Relaxed surfaces of Ni3Pd13 (Amm2)

Miller indices refer to the conventional cell with roughly a = 7.7 Å, b = 7.8 Å, c = 7.9 Å. A slab's termination, or an adsorbate's site, needn't be the most stable one. Unless it was free, the lattice is the bulk crystal's, which may come from another functional.

A (111) slab (12 Ni and 52 Pd atoms, net moment 28 μB), relaxed in RPBE with the first 32 atoms held:
64
Lattice="9.5668 0 0 -0.0638 11.1308 0 0 0 21.1344" pbc="T T F"
Pd 0.872 1.309 5.902
Pd 3.321 2.729 5.904
Pd 8.025 2.708 5.908
Pd 0.834 4.094 5.934
Pd 3.273 5.485 5.896
Pd 0.84 6.874 5.902
Pd 3.289 8.295 5.904
Pd 7.993 8.273 5.908
Pd 0.802 9.659 5.934
Pd 3.241 11.051 5.896
Pd 5.683 1.281 5.957
Pd 7.972 5.423 6
Pd 5.651 6.847 5.957
Pd 7.94 10.988 6
Ni 5.658 4.144 6.102
Ni 5.626 9.709 6.102
Pd 4.098 1.323 8.217
Pd 8.798 1.301 8.197
Pd 1.651 2.736 8.208
Pd 6.469 2.799 8.158
Pd 4.088 4.138 8.194
Ni 8.812 4.119 8.195
Pd 1.626 5.471 8.22
Ni 6.43 5.496 8.191
Pd 4.066 6.888 8.217
Pd 8.766 6.866 8.197
Pd 1.619 8.301 8.208
Pd 6.437 8.365 8.158
Pd 4.056 9.703 8.194
Ni 8.78 9.685 8.195
Pd 1.594 11.036 8.22
Ni 6.398 11.062 8.191
Pd 7.206 1.344 10.418
Pd 0.065 2.768 10.424
Ni 2.445 4.13 10.441
Pd 7.231 4.159 10.376
Pd 0.051 5.509 10.439
Pd 7.174 6.909 10.418
Pd 0.033 8.333 10.424
Ni 2.413 9.695 10.441
Pd 7.199 9.724 10.376
Pd 0.019 11.075 10.439
Pd 2.457 1.342 10.475
Pd 4.828 2.751 10.465
Pd 4.799 5.491 10.463
Pd 2.425 6.908 10.475
Pd 4.797 8.317 10.465
Pd 4.767 11.057 10.463
Ni 3.208 5.487 12.523
Ni 3.176 11.053 12.523
Ni 5.606 4.144 12.551
Ni 5.575 9.709 12.551
Pd 3.273 2.849 12.705
Pd 7.96 2.757 12.716
Pd 0.897 4.177 12.702
Pd 7.952 5.512 12.732
Pd 7.928 8.323 12.716
Pd 3.241 8.414 12.705
Pd 0.865 9.743 12.702
Pd 7.921 11.077 12.732
Pd 5.553 1.296 12.75
Pd 0.89 1.368 12.756
Pd 0.858 6.933 12.756
Pd 5.521 6.862 12.75

A (111) slab (12 Ni and 52 Pd atoms, net moment 28 μB), relaxed in RPBE with the first 32 atoms held:
64
Lattice="9.5668 0 0 -0.0638 11.1308 0 0 0 21.1344" pbc="T T F"
Pd 5.543 1.303 5.861
Pd 0.873 1.365 5.866
Pd 3.257 2.846 5.911
Pd 7.952 2.752 5.902
Pd 0.878 4.174 5.916
Pd 7.939 5.511 5.885
Pd 0.841 6.93 5.866
Pd 5.511 6.868 5.861
Pd 7.92 8.318 5.902
Pd 3.225 8.412 5.911
Pd 0.846 9.74 5.916
Pd 7.907 11.076 5.885
Ni 5.594 4.132 6.046
Ni 5.562 9.697 6.046
Ni 3.186 5.489 6.066
Ni 3.154 11.055 6.066
Pd 2.457 1.319 8.134
Pd 4.764 5.474 8.111
Pd 2.425 6.885 8.134
Pd 4.732 11.039 8.111
Pd 7.193 1.341 8.206
Pd 0.062 2.768 8.203
Pd 4.815 2.759 8.16
Ni 2.432 4.137 8.163
Pd 7.197 4.156 8.22
Pd 0.037 5.503 8.19
Pd 7.161 6.906 8.206
Pd 0.03 8.333 8.203
Pd 4.783 8.324 8.16
Ni 2.4 9.703 8.163
Pd 7.165 9.721 8.22
Pd 0.005 11.068 8.19
Pd 4.086 1.321 10.405
Pd 8.801 1.31 10.429
Pd 1.651 2.732 10.399
Pd 6.464 2.78 10.45
Pd 4.054 4.137 10.405
Ni 8.803 4.116 10.417
Pd 1.619 5.474 10.398
Ni 6.412 5.511 10.404
Pd 4.054 6.886 10.405
Pd 8.769 6.875 10.429
Pd 1.619 8.297 10.399
Pd 6.432 8.345 10.45
Pd 4.022 9.702 10.405
Ni 8.771 9.681 10.417
Pd 1.587 11.039 10.398
Ni 6.38 11.077 10.404
Ni 5.643 4.142 12.496
Ni 5.611 9.708 12.496
Pd 7.955 5.42 12.605
Pd 7.923 10.985 12.605
Pd 0.862 1.309 12.718
Pd 5.671 1.279 12.658
Pd 3.31 2.729 12.71
Pd 8.01 2.708 12.71
Pd 0.819 4.091 12.674
Pd 3.262 5.482 12.719
Pd 5.639 6.844 12.658
Pd 0.83 6.874 12.718
Pd 3.278 8.295 12.71
Pd 7.978 8.273 12.71
Pd 0.787 9.657 12.674
Pd 3.23 11.047 12.719

A (111) slab with H added as an adsorbate (1 H, 12 Ni and 52 Pd atoms, net moment 27.5 μB), relaxed in RPBE with the first 32 atoms held:
65
Lattice="9.5668 0 0 -0.0638 11.1308 0 0 0 21.1344" pbc="T T F"
Pd 0.872 1.309 5.902
Pd 3.321 2.729 5.904
Pd 8.025 2.708 5.908
Pd 0.834 4.094 5.934
Pd 3.273 5.485 5.896
Pd 0.84 6.874 5.902
Pd 3.289 8.295 5.904
Pd 7.993 8.273 5.908
Pd 0.802 9.659 5.934
Pd 3.241 11.051 5.896
Pd 5.683 1.281 5.957
Pd 7.972 5.423 6
Pd 5.651 6.847 5.957
Pd 7.94 10.988 6
Ni 5.658 4.144 6.102
Ni 5.626 9.709 6.102
Pd 4.098 1.323 8.217
Pd 8.798 1.301 8.197
Pd 1.651 2.736 8.208
Pd 6.469 2.799 8.158
Pd 4.088 4.138 8.194
Ni 8.812 4.119 8.195
Pd 1.626 5.471 8.22
Ni 6.43 5.496 8.191
Pd 4.066 6.888 8.217
Pd 8.766 6.866 8.197
Pd 1.619 8.301 8.208
Pd 6.437 8.365 8.158
Pd 4.056 9.703 8.194
Ni 8.78 9.685 8.195
Pd 1.594 11.036 8.22
Ni 6.398 11.062 8.191
Pd 7.204 1.343 10.418
Pd 0.063 2.767 10.425
Ni 2.441 4.132 10.447
Pd 7.23 4.156 10.387
Pd 0.047 5.51 10.448
Pd 7.176 6.908 10.431
Pd 0.031 8.333 10.427
Ni 2.41 9.696 10.443
Pd 7.197 9.723 10.378
Pd 0.02 11.075 10.442
Pd 2.458 1.346 10.475
Pd 4.828 2.757 10.473
Pd 4.797 5.492 10.471
Pd 2.422 6.908 10.478
Pd 4.797 8.312 10.472
Pd 4.764 11.056 10.468
Ni 3.184 5.481 12.521
Ni 3.17 11.061 12.527
Ni 5.6 4.139 12.577
Ni 5.572 9.712 12.556
Pd 7.973 2.737 12.721
Pd 3.274 2.842 12.712
Pd 0.901 4.168 12.707
Pd 7.931 8.336 12.725
Pd 3.233 8.43 12.705
Pd 0.858 9.745 12.708
Pd 7.914 11.078 12.731
Pd 5.553 1.298 12.756
Pd 0.895 1.363 12.761
Pd 7.981 5.506 12.777
Pd 0.857 6.934 12.759
Pd 5.499 6.885 12.788
H 6.329 5.423 13.496

A (111) slab with H added as an adsorbate (1 H, 12 Ni and 52 Pd atoms, net moment 27.5 μB), relaxed in RPBE with the first 32 atoms held:
65
Lattice="9.5668 0 0 -0.0638 11.1308 0 0 0 21.1344" pbc="T T F"
Pd 0.872 1.309 5.902
Pd 3.321 2.729 5.904
Pd 8.025 2.708 5.908
Pd 0.834 4.094 5.934
Pd 3.273 5.485 5.896
Pd 0.84 6.874 5.902
Pd 3.289 8.295 5.904
Pd 7.993 8.273 5.908
Pd 0.802 9.659 5.934
Pd 3.241 11.051 5.896
Pd 5.683 1.281 5.957
Pd 7.972 5.423 6
Pd 5.651 6.847 5.957
Pd 7.94 10.988 6
Ni 5.658 4.144 6.102
Ni 5.626 9.709 6.102
Pd 4.098 1.323 8.217
Pd 8.798 1.301 8.197
Pd 1.651 2.736 8.208
Pd 6.469 2.799 8.158
Pd 4.088 4.138 8.194
Ni 8.812 4.119 8.195
Pd 1.626 5.471 8.22
Ni 6.43 5.496 8.191
Pd 4.066 6.888 8.217
Pd 8.766 6.866 8.197
Pd 1.619 8.301 8.208
Pd 6.437 8.365 8.158
Pd 4.056 9.703 8.194
Ni 8.78 9.685 8.195
Pd 1.594 11.036 8.22
Ni 6.398 11.062 8.191
Pd 7.207 1.343 10.422
Pd 0.065 2.765 10.425
Ni 2.442 4.128 10.441
Pd 7.231 4.157 10.38
Pd 0.051 5.509 10.44
Pd 7.175 6.908 10.423
Pd 0.031 8.331 10.43
Ni 2.413 9.693 10.442
Pd 7.202 9.722 10.386
Pd 0.018 11.075 10.444
Pd 2.456 1.337 10.48
Pd 4.826 2.75 10.463
Pd 4.797 5.49 10.461
Pd 2.424 6.908 10.477
Pd 4.797 8.318 10.473
Pd 4.768 11.055 10.467
Ni 3.204 5.484 12.524
Ni 3.186 11.043 12.525
Ni 5.608 4.134 12.553
Ni 5.56 9.709 12.581
Pd 5.545 1.322 12.748
Pd 7.966 2.757 12.719
Pd 3.27 2.855 12.705
Pd 0.896 4.176 12.703
Pd 7.954 5.505 12.733
Pd 3.245 8.403 12.71
Pd 0.882 9.741 12.7
Pd 0.89 1.368 12.759
Pd 5.511 6.833 12.752
Pd 0.856 6.932 12.759
Pd 7.928 8.296 12.769
Pd 7.927 11.098 12.782
H 7.066 9.694 13.49

A (111) slab with H added as an adsorbate (1 H, 12 Ni and 52 Pd atoms, net moment 27.5 μB), relaxed in RPBE with the first 32 atoms held:
65
Lattice="9.5668 0 0 -0.0638 11.1308 0 0 0 21.1344" pbc="T T F"
Pd 5.543 1.303 5.861
Pd 0.873 1.365 5.866
Pd 3.257 2.846 5.911
Pd 7.952 2.752 5.902
Pd 0.878 4.174 5.916
Pd 7.939 5.511 5.885
Pd 0.841 6.93 5.866
Pd 5.511 6.868 5.861
Pd 7.92 8.318 5.902
Pd 3.225 8.412 5.911
Pd 0.846 9.74 5.916
Pd 7.907 11.076 5.885
Ni 5.594 4.132 6.046
Ni 5.562 9.697 6.046
Ni 3.186 5.489 6.066
Ni 3.154 11.055 6.066
Pd 2.457 1.319 8.134
Pd 4.764 5.474 8.111
Pd 2.425 6.885 8.134
Pd 4.732 11.039 8.111
Pd 7.193 1.341 8.206
Pd 0.062 2.768 8.203
Pd 4.815 2.759 8.16
Ni 2.432 4.137 8.163
Pd 7.197 4.156 8.22
Pd 0.037 5.503 8.19
Pd 7.161 6.906 8.206
Pd 0.03 8.333 8.203
Pd 4.783 8.324 8.16
Ni 2.4 9.703 8.163
Pd 7.165 9.721 8.22
Pd 0.005 11.068 8.19
Pd 4.088 1.319 10.404
Pd 8.796 1.314 10.432
Pd 1.649 2.73 10.399
Pd 4.054 4.135 10.414
Ni 8.804 4.118 10.417
Pd 1.622 5.474 10.406
Ni 6.417 5.51 10.41
Pd 4.055 6.884 10.42
Pd 8.771 6.875 10.429
Pd 1.619 8.298 10.401
Pd 4.024 9.699 10.407
Ni 8.77 9.683 10.419
Pd 1.586 11.04 10.4
Ni 6.381 11.076 10.409
Pd 6.462 2.789 10.458
Pd 6.431 8.339 10.454
Ni 5.637 4.145 12.521
Ni 5.611 9.706 12.497
Pd 7.971 5.426 12.606
Pd 7.923 10.992 12.61
Pd 0.853 1.304 12.72
Pd 5.666 1.278 12.661
Pd 3.29 2.707 12.711
Pd 7.998 2.709 12.714
Pd 0.809 4.084 12.673
Pd 0.828 6.877 12.718
Pd 5.653 6.876 12.699
Pd 3.265 8.307 12.717
Pd 7.984 8.286 12.704
Pd 0.789 9.662 12.678
Pd 3.232 11.047 12.718
Pd 3.231 5.473 12.763
H 4.887 5.4 13.454

A (111) slab with S added as an adsorbate (12 Ni, 52 Pd and 1 S atoms, net moment 25.6 μB), relaxed in RPBE with the first 32 atoms held:
65
Lattice="9.5668 0 0 -0.0638 11.1308 0 0 0 21.1344" pbc="T T F"
Pd 0.872 1.309 5.902
Pd 3.321 2.729 5.904
Pd 8.025 2.708 5.908
Pd 0.834 4.094 5.934
Pd 3.273 5.485 5.896
Pd 0.84 6.874 5.902
Pd 3.289 8.295 5.904
Pd 7.993 8.273 5.908
Pd 0.802 9.659 5.934
Pd 3.241 11.051 5.896
Pd 5.683 1.281 5.957
Pd 7.972 5.423 6
Pd 5.651 6.847 5.957
Pd 7.94 10.988 6
Ni 5.658 4.144 6.102
Ni 5.626 9.709 6.102
Pd 4.098 1.323 8.217
Pd 8.798 1.301 8.197
Pd 1.651 2.736 8.208
Pd 6.469 2.799 8.158
Pd 4.088 4.138 8.194
Ni 8.812 4.119 8.195
Pd 1.626 5.471 8.22
Ni 6.43 5.496 8.191
Pd 4.066 6.888 8.217
Pd 8.766 6.866 8.197
Pd 1.619 8.301 8.208
Pd 6.437 8.365 8.158
Pd 4.056 9.703 8.194
Ni 8.78 9.685 8.195
Pd 1.594 11.036 8.22
Ni 6.398 11.062 8.191
Pd 7.191 1.335 10.434
Pd 0.046 2.78 10.428
Ni 2.438 4.143 10.442
Pd 7.224 4.159 10.376
Pd 0.058 5.525 10.443
Pd 7.168 6.909 10.42
Pd 0.035 8.334 10.421
Ni 2.404 9.699 10.443
Pd 7.206 9.721 10.375
Pd 0.024 11.08 10.435
Pd 2.44 1.368 10.46
Pd 4.834 2.73 10.5
Pd 4.789 5.481 10.465
Pd 2.438 6.944 10.507
Pd 4.787 8.316 10.475
Pd 4.75 11.051 10.474
Ni 3.054 0.054 12.549
Ni 3.209 5.497 12.534
Ni 5.593 4.148 12.564
Ni 5.755 9.59 12.564
Pd 7.885 2.744 12.721
Pd 3.249 2.871 12.702
Pd 0.881 4.192 12.707
Pd 7.96 5.49 12.728
Pd 7.985 8.28 12.723
Pd 0.82 9.734 12.707
Pd 7.954 11.069 12.72
Pd 0.832 1.408 12.761
Pd 5.543 6.819 12.756
Pd 0.908 6.939 12.769
Pd 3.285 8.475 12.829
Pd 5.503 1.199 12.893
S 4.365 10.386 13.937

A (111) slab with S added as an adsorbate (12 Ni, 52 Pd and 1 S atoms, net moment 26.2 μB), relaxed in RPBE with the first 32 atoms held:
65
Lattice="9.5668 0 0 -0.0638 11.1308 0 0 0 21.1344" pbc="T T F"
Pd 0.872 1.309 5.902
Pd 3.321 2.729 5.904
Pd 8.025 2.708 5.908
Pd 0.834 4.094 5.934
Pd 3.273 5.485 5.896
Pd 0.84 6.874 5.902
Pd 3.289 8.295 5.904
Pd 7.993 8.273 5.908
Pd 0.802 9.659 5.934
Pd 3.241 11.051 5.896
Pd 5.683 1.281 5.957
Pd 7.972 5.423 6
Pd 5.651 6.847 5.957
Pd 7.94 10.988 6
Ni 5.658 4.144 6.102
Ni 5.626 9.709 6.102
Pd 4.098 1.323 8.217
Pd 8.798 1.301 8.197
Pd 1.651 2.736 8.208
Pd 6.469 2.799 8.158
Pd 4.088 4.138 8.194
Ni 8.812 4.119 8.195
Pd 1.626 5.471 8.22
Ni 6.43 5.496 8.191
Pd 4.066 6.888 8.217
Pd 8.766 6.866 8.197
Pd 1.619 8.301 8.208
Pd 6.437 8.365 8.158
Pd 4.056 9.703 8.194
Ni 8.78 9.685 8.195
Pd 1.594 11.036 8.22
Ni 6.398 11.062 8.191
Pd 7.203 1.338 10.417
Pd 0.065 2.76 10.423
Ni 2.442 4.128 10.441
Pd 7.229 4.156 10.378
Pd 0.052 5.504 10.441
Pd 7.175 6.908 10.434
Ni 2.411 9.686 10.449
Pd 7.192 9.716 10.398
Pd 0.016 11.063 10.438
Pd 2.457 1.328 10.471
Pd 4.827 2.751 10.46
Pd 4.795 5.493 10.475
Pd 2.424 6.913 10.482
Pd 0.022 8.322 10.45
Pd 4.791 8.318 10.475
Pd 4.765 11.053 10.468
Ni 5.612 4.097 12.544
Ni 3.184 5.454 12.52
Ni 3.183 11.069 12.528
Ni 5.512 9.814 12.624
Pd 7.971 2.746 12.714
Pd 3.265 2.835 12.701
Pd 0.895 4.159 12.704
Pd 7.978 5.469 12.737
Pd 3.233 8.394 12.74
Pd 0.886 9.739 12.702
Pd 7.949 11.107 12.738
Pd 5.558 1.33 12.753
Pd 0.9 1.361 12.756
Pd 5.493 6.758 12.808
Pd 0.869 6.919 12.761
Pd 7.991 8.316 12.812
S 6.136 8.492 14.141

A (111) slab (18 Ni and 78 Pd atoms, net moment 45.8 μB), relaxed in r2SCAN with the first 32 atoms held:
96
Lattice="9.4187 0 0 -0.0792 10.953 0 0 0 25.4824" pbc="T T F"
Pd 7.056 1.307 11.616
Pd 0.043 2.715 11.606
Ni 2.356 4.043 11.64
Pd 7.06 4.079 11.59
Pd 0.011 5.401 11.623
Pd 7.016 6.783 11.616
Pd 0.003 8.192 11.606
Ni 2.316 9.52 11.64
Pd 7.02 9.555 11.59
Pd -0.028 10.878 11.623
Pd 2.393 1.289 11.68
Pd 4.712 2.702 11.663
Pd 4.637 5.362 11.741
Pd 2.353 6.765 11.68
Pd 4.673 8.179 11.663
Pd 4.598 10.838 11.741
Pd 3.163 2.768 13.838
Pd 3.124 8.244 13.838
Pd 0.834 1.33 13.893
Pd 5.468 1.311 13.869
Pd 7.853 2.724 13.865
Pd 0.831 4.102 13.861
Ni 5.492 4.066 13.873
Ni 3.122 5.441 13.868
Pd 7.825 5.421 13.878
Pd 0.795 6.806 13.893
Pd 5.429 6.788 13.869
Pd 7.814 8.2 13.865
Ni 5.452 9.542 13.873
Pd 0.791 9.578 13.861
Ni 3.082 10.918 13.868
Pd 7.785 10.898 13.878
Pd 5.535 1.209 7.23
Pd 0.798 1.253 7.167
Pd 7.838 2.612 7.169
Pd 3.222 2.651 7.186
Pd 0.741 3.993 7.227
Pd 3.153 5.361 7.179
Pd 0.758 6.73 7.167
Pd 5.496 6.685 7.23
Pd 3.183 8.127 7.186
Pd 7.799 8.088 7.169
Pd 0.702 9.47 7.227
Pd 3.113 10.838 7.179
Ni 5.485 4.004 7.316
Pd 7.751 5.272 7.303
Ni 5.446 9.481 7.316
Pd 7.712 10.749 7.303
Pd 8.636 1.265 9.418
Pd 1.608 2.662 9.435
Pd 6.334 2.712 9.396
Ni 8.653 4.01 9.391
Pd 3.978 4.053 9.431
Pd 1.57 5.367 9.446
Ni 6.275 5.41 9.423
Pd 8.597 6.742 9.418
Pd 1.568 8.138 9.435
Pd 6.294 8.189 9.396
Pd 3.939 9.529 9.431
Ni 8.613 9.486 9.391
Pd 1.531 10.843 9.446
Ni 6.235 10.887 9.423
Pd 4 1.279 9.453
Pd 3.961 6.755 9.453
Pd 3.932 4.132 15.999
Pd 3.892 9.608 15.999
Pd 3.908 1.359 16.07
Pd 8.65 1.351 16.121
Pd 1.576 2.749 16.12
Pd 6.292 2.756 16.053
Ni 8.627 4.099 16.093
Pd 1.529 5.441 16.121
Pd 6.267 5.458 16.06
Pd 3.868 6.836 16.07
Pd 8.61 6.827 16.121
Pd 1.536 8.226 16.12
Pd 6.252 8.232 16.053
Ni 8.588 9.576 16.093
Pd 1.489 10.918 16.121
Pd 6.228 10.934 16.06
Ni 9.413 0.001 18.197
Ni 2.362 4.067 18.17
Ni 9.373 5.477 18.197
Ni 2.322 9.543 18.17
Pd 4.673 2.743 18.314
Pd 0.054 2.878 18.303
Pd 7.143 4.166 18.268
Pd 4.644 5.459 18.319
Pd 4.633 8.22 18.314
Pd 0.015 8.355 18.303
Pd 7.103 9.643 18.268
Pd 4.604 10.936 18.319
Pd 2.288 1.305 18.358
Pd 7.12 1.4 18.356
Pd 2.248 6.782 18.358
Pd 7.08 6.877 18.356

A (111) slab (18 Ni and 78 Pd atoms, net moment 45.8 μB), relaxed in r2SCAN with the first 32 atoms held:
96
Lattice="9.4187 0 0 -0.0792 10.953 0 0 0 25.533" pbc="T T F"
Ni 9.412 0.01 11.621
Pd 2.3 1.356 11.622
Pd 7.085 1.375 11.645
Pd -0.005 2.813 11.59
Pd 4.685 2.769 11.618
Ni 2.323 4.111 11.625
Pd 7.081 4.147 11.613
Pd 4.656 5.466 11.63
Ni 9.372 5.486 11.621
Pd 2.26 6.833 11.622
Pd 7.045 6.852 11.645
Pd 4.645 8.246 11.618
Pd -0.045 8.29 11.59
Ni 2.284 9.588 11.625
Pd 7.042 9.624 11.613
Pd 4.617 10.943 11.63
Pd 3.133 0.015 13.825
Pd 0.719 1.397 13.818
Pd 3.125 2.806 13.809
Ni 5.438 4.134 13.842
Pd 0.723 4.169 13.792
Pd 3.093 5.492 13.825
Pd 0.679 6.874 13.818
Pd 3.085 8.282 13.809
Pd 0.684 9.646 13.792
Ni 5.398 9.61 13.842
Pd 5.475 1.379 13.882
Pd 7.794 2.793 13.865
Pd 7.719 5.452 13.943
Pd 5.435 6.856 13.882
Pd 7.755 8.269 13.865
Pd 7.679 10.929 13.943
Pd 5.444 1.27 7.12
Pd 3.193 2.793 7.124
Pd 5.404 6.747 7.12
Pd 3.154 8.27 7.124
Pd 0.845 1.333 7.172
Pd 7.833 2.701 7.18
Pd 0.793 4.097 7.195
Pd 7.808 5.393 7.195
Pd 0.805 6.809 7.172
Pd 7.793 8.177 7.18
Pd 0.753 9.574 7.195
Pd 7.769 10.869 7.195
Ni 3.152 0.027 7.32
Ni 5.49 4.122 7.297
Ni 3.112 5.504 7.32
Ni 5.45 9.599 7.297
Pd 3.886 1.343 9.346
Ni 8.599 4.089 9.33
Pd 3.847 6.819 9.346
Ni 8.559 9.565 9.33
Pd 1.542 2.731 9.419
Pd 6.28 2.727 9.382
Pd 3.863 4.099 9.4
Pd 6.244 5.444 9.381
Pd 1.502 8.208 9.419
Pd 6.24 8.203 9.382
Pd 3.824 9.575 9.4
Pd 6.204 10.921 9.381
Pd 8.643 1.314 9.451
Pd 1.473 5.407 9.499
Pd 8.604 6.79 9.451
Pd 1.434 10.883 9.499
Pd 6.256 2.857 16.041
Pd 3.927 4.198 16.031
Pd 6.216 8.333 16.041
Pd 3.888 9.675 16.031
Pd 1.535 0.047 16.066
Ni 6.235 0.073 16.115
Pd 3.91 1.445 16.072
Pd 8.56 1.398 16.075
Pd 1.512 2.814 16.052
Ni 8.594 4.157 16.106
Pd 1.495 5.523 16.066
Ni 6.195 5.549 16.115
Pd 3.87 6.921 16.072
Pd 8.521 6.874 16.075
Pd 1.472 8.29 16.052
Ni 8.554 9.634 16.106
Ni 2.319 4.2 18.168
Pd 7.035 4.24 18.21
Ni 2.28 9.676 18.168
Pd 6.996 9.717 18.21
Pd 0.029 0.048 18.294
Pd 4.685 0.092 18.283
Pd 2.33 1.454 18.322
Pd 7.022 1.471 18.297
Pd -0.021 2.851 18.267
Pd 4.619 2.868 18.319
Pd -0.011 5.525 18.294
Pd 4.646 5.568 18.283
Pd 2.29 6.931 18.322
Pd 6.982 6.948 18.297
Pd -0.06 8.328 18.267
Pd 4.58 8.344 18.319

A (100) slab (12 Ni and 52 Pd atoms, net moment 29.3 μB), relaxed in r2SCAN with the first 32 atoms held:
64
Lattice="5.4628 0 0 -0.1366 10.9525 0 0 0 27.7138" pbc="T T F"
Pd 2.862 0.048 10.976
Pd 2.733 2.707 10.976
Pd 5.403 2.663 10.976
Ni -0.057 5.466 10.976
Pd 2.794 5.524 10.976
Pd 5.335 8.139 10.976
Pd 2.664 8.183 10.976
Ni -0.125 10.943 10.976
Pd 1.323 1.329 12.855
Ni 4.092 1.365 12.901
Pd 1.324 4.102 12.85
Pd 4.08 4.12 12.864
Pd 1.255 6.806 12.855
Ni 4.024 6.842 12.901
Pd 1.256 9.578 12.85
Pd 4.012 9.596 12.864
Pd 2.755 0.01 14.813
Pd 5.45 0.007 14.813
Pd 2.706 2.707 14.813
Pd 5.395 2.693 14.813
Pd 2.687 5.487 14.813
Pd 5.381 5.484 14.813
Pd 2.637 8.184 14.813
Pd 5.327 8.169 14.813
Ni 4.092 1.365 16.724
Ni 4.024 6.842 16.724
Pd 1.323 1.329 16.77
Pd 1.324 4.102 16.775
Pd 4.08 4.12 16.761
Pd 1.255 6.806 16.77
Pd 1.256 9.578 16.775
Pd 4.012 9.596 16.761
Pd 2.758 0.034 7.187
Pd 5.451 0.021 7.185
Pd 2.704 2.742 7.172
Pd 5.397 2.711 7.208
Pd 2.69 5.51 7.187
Pd 5.382 5.497 7.185
Pd 2.636 8.218 7.172
Pd 5.329 8.187 7.208
Ni 4.121 1.363 9.047
Ni 4.053 6.839 9.047
Pd 1.348 1.342 9.102
Pd 1.327 4.115 9.1
Pd 4.085 4.131 9.112
Pd 1.28 6.818 9.102
Pd 1.259 9.592 9.1
Pd 4.017 9.607 9.112
Pd 2.82 0.031 18.635
Ni -0.021 5.449 18.641
Pd 2.752 5.507 18.635
Ni -0.09 10.926 18.641
Pd 2.738 2.717 18.68
Pd 5.428 2.684 18.66
Pd 2.67 8.194 18.68
Pd 5.36 8.16 18.66
Ni 4.098 1.325 20.32
Ni 4.03 6.801 20.32
Pd 1.32 1.307 20.547
Pd 4.163 4.212 20.524
Pd 1.252 6.783 20.547
Pd 4.094 9.688 20.524
Pd 1.38 4.097 20.553
Pd 1.312 9.574 20.553

A (001) slab (18 Ni and 78 Pd atoms, net moment 44.5 μB), relaxed in r2SCAN with the first 32 atoms held:
96
Lattice="7.6727 0 0 0 15.374 0 0 0 24.0488" pbc="T T F"
Pd 3.836 1.893 11.033
Pd 1.874 3.836 11.035
Pd 5.799 3.836 11.035
Pd 3.836 5.816 11.032
Ni 1.925 7.676 11.035
Ni 5.748 7.676 11.035
Pd 3.836 9.58 11.033
Pd 1.874 11.523 11.035
Pd 5.799 11.523 11.035
Pd 3.836 13.503 11.032
Ni 1.925 15.363 11.035
Ni 5.748 15.363 11.035
Pd 0 1.791 11.083
Pd 0 5.831 11.058
Pd 0 9.478 11.083
Pd 0 13.518 11.058
Ni 0 -0.001 12.985
Pd 3.836 0.004 12.955
Pd 1.888 1.888 12.985
Pd 5.785 1.888 12.985
Pd 0 3.841 13.017
Pd 3.836 3.86 12.997
Pd 1.879 5.811 12.979
Pd 5.794 5.811 12.979
Ni 0 7.686 12.985
Pd 3.836 7.691 12.955
Pd 1.888 9.575 12.985
Pd 5.785 9.575 12.985
Pd 0 11.528 13.017
Pd 3.836 11.547 12.997
Pd 1.879 13.498 12.979
Pd 5.794 13.498 12.979
Pd 3.836 5.657 7.133
Pd 1.865 7.678 7.124
Pd 5.808 7.678 7.124
Pd 3.836 13.344 7.133
Pd 1.865 15.365 7.124
Pd 5.808 15.365 7.124
Pd 3.836 2.011 7.156
Pd 0 2.147 7.166
Pd 0 5.473 7.208
Pd 3.836 9.698 7.156
Pd 0 9.834 7.166
Pd 0 13.16 7.208
Ni 1.964 3.821 7.391
Ni 5.709 3.821 7.391
Ni 1.964 11.508 7.391
Ni 5.709 11.508 7.391
Pd 3.836 0.006 9.073
Pd 1.88 1.902 9.111
Pd 5.792 1.902 9.111
Pd 3.836 3.839 9.099
Pd 1.897 5.772 9.105
Pd 5.775 5.772 9.105
Pd 0 7.672 9.074
Pd 3.836 7.692 9.073
Pd 1.88 9.589 9.111
Pd 5.792 9.589 9.111
Pd 3.836 11.526 9.099
Pd 1.897 13.459 9.105
Pd 5.775 13.459 9.105
Pd 0 15.359 9.074
Ni 0 3.822 9.162
Ni 0 11.509 9.162
Pd 3.836 1.928 14.916
Pd 0 1.959 14.912
Ni 1.963 3.851 14.912
Ni 5.709 3.851 14.912
Pd 0 5.722 14.921
Pd 3.836 5.767 14.93
Pd 0 9.646 14.912
Pd 3.836 9.615 14.916
Ni 1.963 11.538 14.912
Ni 5.709 11.538 14.912
Pd 0 13.408 14.921
Pd 3.836 13.454 14.93
Pd 1.882 0.002 14.953
Pd 5.791 0.002 14.953
Pd 1.882 7.689 14.953
Pd 5.791 7.689 14.953
Ni 0 3.861 16.637
Ni 0 11.548 16.637
Pd 1.848 2.05 16.843
Pd 5.825 2.05 16.843
Pd 3.836 3.842 16.76
Pd 1.846 5.638 16.841
Pd 5.827 5.638 16.841
Pd 1.848 9.737 16.843
Pd 5.825 9.737 16.843
Pd 3.836 11.529 16.76
Pd 1.846 13.325 16.841
Pd 5.827 13.325 16.841
Pd 0 0.006 16.907
Pd 3.836 0.025 16.881
Pd 0 7.693 16.907
Pd 3.836 7.712 16.881

A (011) slab (6 Ni and 26 Pd atoms, net moment 15.3 μB), relaxed in r2SCAN with the first 16 atoms held:
32
Lattice="5.4628 0 0 0 7.6727 0 0 0 23.8384" pbc="T T F"
Pd 2.862 0 9.8
Pd 2.755 3.836 9.837
Pd 5.45 3.836 9.84
Ni 0.012 0 9.857
Pd 1.393 1.874 11.222
Pd 4.149 1.888 11.204
Pd 1.393 5.799 11.222
Pd 4.149 5.785 11.204
Pd 2.801 0 12.617
Pd 0.001 3.836 12.631
Pd 2.774 3.836 12.616
Pd 0.009 0 12.66
Pd 1.392 1.879 13.994
Ni 4.161 1.925 13.958
Ni 4.161 5.748 13.958
Pd 1.392 5.794 13.994
Pd 2.748 0 7.179
Pd 2.704 3.836 7.194
Pd 5.358 3.836 7.219
Pd 5.363 0 7.337
Pd 1.347 1.893 8.49
Ni 4.084 1.918 8.478
Pd 1.347 5.779 8.49
Ni 4.084 5.755 8.478
Ni 0.079 0 15.299
Pd 2.887 0 15.258
Pd 2.845 3.836 15.344
Pd 0.099 3.836 15.376
Pd 4.274 1.823 16.515
Pd 4.274 5.849 16.515
Pd 1.484 1.802 16.644
Pd 1.484 5.87 16.644
